Relaxed point defects in ZnIn4P4S (R3m)

Each is one defect in a periodic cell, named by the atoms that it adds and removes. Nearby atoms may have rearranged, and its site needn't be the most stable one. Unless it was free, the lattice is the bulk crystal's, which may come from another functional.

Fe in place of one In atom (FeIn27P28S7Zn7, charge +1, atomic moments summing to 3.6 μB), relaxed in r2SCAN+rVV10:
70
Lattice="-8.2254 -7.1234 0 2.0564 -10.6851 0 0 -2.3745 16.6753" pbc="T T T"
Zn -4.143 -14.294 0
Zn 0.041 -7.153 0.01
P -6.138 -17.611 2.338
P -4.28 -14.367 2.347
P -6.207 -10.668 2.288
P -2.085 -10.731 2.294
P 0.159 -7.242 2.348
P -4.07 -7.109 2.291
P -2.043 -3.529 2.3
Fe -6.171 -15.439 3.165
In -4.177 -11.903 3.17
In 0.027 -11.814 3.176
In -6.159 -8.261 3.159
In -2.028 -8.334 3.161
In -0.01 -4.793 3.165
In -4.137 -4.721 3.159
P -6.165 -15.432 5.514
P -4.123 -11.883 5.714
P 0.011 -11.851 5.721
P -6.169 -8.301 5.71
P -2.054 -8.315 5.709
P -0.001 -4.759 5.714
P -4.115 -4.74 5.708
In -4.14 -16.594 6.543
In -6.175 -13.097 6.557
In -2.048 -13.051 6.58
In -4.114 -9.5 6.579
In 0.033 -9.465 6.556
In -2.062 -5.941 6.582
In 0.006 -2.377 6.579
P -4.119 -16.611 9.107
P -6.172 -13.07 9.115
P -2.05 -13.049 9.136
P -4.117 -9.495 9.133
P 0.013 -9.481 9.116
P -2.062 -5.934 9.138
P -0.002 -2.373 9.134
In -6.161 -17.805 9.99
In -4.105 -14.247 9.988
In -6.167 -10.696 9.984
In -2.042 -10.673 9.984
In -4.118 -7.121 9.989
In 0.003 -7.118 10.008
In -2.053 -3.564 10.008
P -6.171 -17.807 12.556
P -4.113 -14.25 12.553
P -0.014 -14.248 12.576
P -6.166 -10.69 12.551
P -2.049 -10.678 12.551
P -4.106 -7.13 12.56
P 0.006 -7.109 12.572
In -2.064 -15.45 13.414
In -6.162 -15.439 13.404
In -4.099 -11.876 13.385
In 0.005 -11.874 13.405
In -6.162 -8.318 13.385
In -2.038 -8.314 13.41
In 0.006 -4.735 13.414
S -2.093 -15.468 15.937
S -6.169 -15.43 15.922
S -4.112 -11.872 15.903
S -0.016 -11.884 15.923
S -6.162 -8.324 15.903
S -2.027 -8.317 15.932
S -0.01 -4.715 15.936
Zn -6.163 -13.051 16.646
Zn -4.086 -9.505 16.648
Zn -6.163 -20.15 16.666
Zn -2.072 -13.088 16.651
Zn -2.055 -5.946 16.658

Fe in place of one In atom (FeIn27P28S7Zn7, charge -3, atomic moments summing to 2.1 μB), relaxed in r2SCAN+rVV10:
70
Lattice="-8.2254 -7.1234 0 2.0564 -10.6851 0 0 -2.3745 16.6753" pbc="T T T"
P -6.169 -17.803 2.263
P -4.114 -14.244 2.253
P -6.176 -10.679 2.261
P -2.062 -10.682 2.263
P -4.117 -7.122 2.26
P -0.009 -7.125 2.254
P -2.058 -3.56 2.253
In -6.168 -15.428 3.136
In -4.116 -11.876 3.136
In 0.004 -11.873 3.132
In -6.166 -8.312 3.142
In -2.053 -8.312 3.138
In 0.004 -4.755 3.133
In -4.111 -4.748 3.131
P -6.178 -15.433 5.708
P -4.116 -11.875 5.708
P -0.003 -11.866 5.7
P -6.176 -8.304 5.713
P -2.057 -8.308 5.708
P -0.004 -4.751 5.701
P -4.125 -4.745 5.699
In -4.114 -16.617 6.622
In -6.171 -13.064 6.619
In -2.05 -13.063 6.609
In -4.109 -9.501 6.6
In 0.004 -9.5 6.625
In -2.058 -5.934 6.602
In -0.004 -2.378 6.606
P -2.057 -5.951 9.145
P -4.151 -16.596 9.166
P -6.177 -13.089 9.162
P -2.062 -13.065 9.154
P -4.112 -9.496 9.152
P 0.023 -9.473 9.17
P 0.007 -2.354 9.15
In -6.171 -10.711 10.022
In -2.025 -10.686 10.026
In -4.136 -7.103 10.023
In -2.043 -3.569 10.003
In -6.166 -17.804 10.167
In -4.116 -14.238 10.169
In 0.002 -7.118 10.183
P -6.174 -10.675 12.572
P -2.05 -10.7 12.577
P -4.104 -7.107 12.573
P -2.049 -3.576 12.557
P -6.173 -17.474 12.692
P -4.434 -14.398 12.698
P 0.301 -7.309 12.719
In -2.171 -15.343 13.291
In -4.108 -11.989 13.307
In 0.13 -11.831 13.301
In -1.952 -8.255 13.303
In -6.266 -8.247 13.295
In 0.008 -4.89 13.291
Fe -6.154 -15.463 13.622
S -6.179 -15.428 15.892
S -2.061 -15.428 15.865
S -4.122 -11.87 15.876
S -0.006 -11.874 15.875
S -6.174 -8.309 15.871
S -2.07 -8.313 15.873
S -0.005 -4.741 15.867
Zn -4.155 -16.598 16.586
Zn -6.176 -13.104 16.596
Zn -2.062 -13.065 16.603
Zn -4.123 -9.5 16.597
Zn 0.037 -9.472 16.587
Zn -2.056 -5.933 16.592
Zn 0.001 -2.366 16.603

Fe in place of one In atom (FeIn27P28S7Zn7, charge -2, atomic moments summing to 2.7 μB), relaxed in r2SCAN+rVV10:
70
Lattice="-8.2254 -7.1234 0 2.0564 -10.6851 0 0 -2.3745 16.6753" pbc="T T T"
P -6.175 -17.809 2.269
P -4.116 -14.244 2.267
P -6.173 -10.685 2.262
P -2.06 -10.681 2.272
P -4.117 -7.123 2.273
P -0.001 -7.118 2.256
P -2.059 -3.558 2.271
In -6.168 -15.433 3.137
In -4.114 -11.874 3.14
In 0.001 -11.874 3.146
In -6.168 -8.317 3.137
In -2.047 -8.307 3.133
In 0.005 -4.752 3.14
In -4.11 -4.749 3.137
P -6.174 -15.434 5.71
P -4.12 -11.873 5.712
P -0.011 -11.873 5.719
P -6.173 -8.307 5.711
P -2.055 -8.308 5.707
P -4.115 -4.752 5.71
P -0.003 -4.745 5.713
In -4.111 -16.621 6.607
In -6.17 -13.065 6.609
In -2.061 -13.069 6.607
In -4.108 -9.499 6.595
In 0.004 -9.501 6.609
In -2.049 -5.941 6.606
In 0.001 -2.371 6.604
P -4.132 -16.606 9.157
P -6.176 -13.076 9.16
P -2.072 -13.068 9.162
P -4.116 -9.492 9.153
P 0.01 -9.488 9.16
P -2.047 -5.944 9.161
P -0.001 -2.355 9.158
In -6.172 -10.698 10.029
In -2.042 -10.688 10.03
In -4.121 -7.11 10.032
In -2.051 -3.564 10.026
In -6.164 -17.801 10.118
In -4.12 -14.249 10.12
In 0.009 -7.131 10.128
P -6.17 -17.58 12.646
P -4.326 -14.348 12.648
P 0.002 -14.245 12.578
P -6.175 -10.675 12.581
P -2.059 -10.686 12.581
P -4.109 -7.109 12.583
P 0.204 -7.248 12.658
In -2.136 -15.367 13.332
In -4.11 -11.955 13.337
In 0.089 -11.831 13.335
In -6.237 -8.264 13.337
In -1.982 -8.264 13.337
In 0.002 -4.848 13.327
Fe -6.159 -15.45 13.457
S -6.174 -15.435 15.801
S -2.069 -15.427 15.881
S -4.12 -11.873 15.884
S 0 -11.872 15.883
S -6.176 -8.309 15.884
S -2.065 -8.304 15.883
S -0.007 -4.754 15.876
Zn -4.182 -16.584 16.609
Zn -6.172 -13.14 16.603
Zn -2.059 -13.063 16.617
Zn -4.114 -9.5 16.617
Zn 0.062 -9.46 16.595
Zn -2.06 -5.929 16.614
Zn -0.001 -2.379 16.614

Fe in place of one In atom (FeIn27P28S7Zn7, atomic moments summing to 4.3 μB), loosely relaxed in r2SCAN+rVV10:
70
Lattice="-8.2254 -7.1234 0 2.0564 -10.6851 0 0 -2.3745 16.6753" pbc="T T T"
P -6.176 -17.813 2.293
P -4.122 -14.241 2.279
P -6.172 -10.693 2.281
P -2.058 -10.68 2.298
P -4.117 -7.122 2.286
P 0.007 -7.112 2.283
P -2.064 -3.561 2.3
In -6.166 -15.44 3.14
In -4.109 -11.874 3.146
In -6.167 -8.318 3.135
In -2.048 -8.304 3.136
In -4.117 -4.752 3.143
In -0.003 -11.877 3.157
In 0.002 -4.746 3.154
P -6.172 -15.439 5.705
P -4.115 -11.875 5.71
P -0.016 -11.88 5.725
P -6.173 -8.317 5.703
P -2.054 -8.305 5.703
P -4.111 -4.755 5.715
P -0.003 -4.738 5.721
In -4.111 -16.631 6.565
In -6.167 -13.068 6.563
In -2.067 -13.077 6.592
In -4.106 -9.499 6.56
In 0.003 -9.504 6.567
In -2.043 -5.943 6.585
In 0.001 -2.364 6.587
P -4.112 -16.621 9.133
P -6.175 -13.055 9.128
P -4.112 -9.492 9.123
P -0.007 -9.504 9.131
P -2.085 -13.076 9.163
P -2.032 -5.94 9.159
P -0.005 -2.344 9.159
In -6.165 -17.778 10.04
In -4.143 -14.265 10.041
In -6.166 -10.682 9.982
In -2.058 -10.693 9.992
In -4.103 -7.122 9.993
In 0.03 -7.147 10.03
In -2.052 -3.56 9.996
P -6.203 -10.658 12.545
P -6.159 -17.619 12.627
P -4.294 -14.325 12.626
P 0.001 -14.235 12.559
P -2.074 -10.717 12.556
P 0.165 -7.234 12.616
P -4.084 -7.099 12.557
In -2.105 -15.392 13.391
In -4.154 -11.895 13.393
In 0.047 -11.84 13.394
In -6.176 -8.269 13.392
In -2.016 -8.322 13.388
In -0.002 -4.806 13.391
Fe -6.171 -15.439 13.474
S -6.169 -15.437 15.767
S -2.058 -15.42 15.906
S -4.123 -11.874 15.906
S 0 -11.864 15.907
S -6.175 -8.303 15.908
S -2.057 -8.307 15.901
S -0.005 -4.757 15.906
Zn -4.117 -16.609 16.636
Zn -6.17 -13.078 16.64
Zn -4.115 -9.495 16.647
Zn 0.01 -9.49 16.641
Zn -2.061 -13.059 16.66
Zn 2.054 -13.053 16.655
Zn -2.05 -5.937 16.661
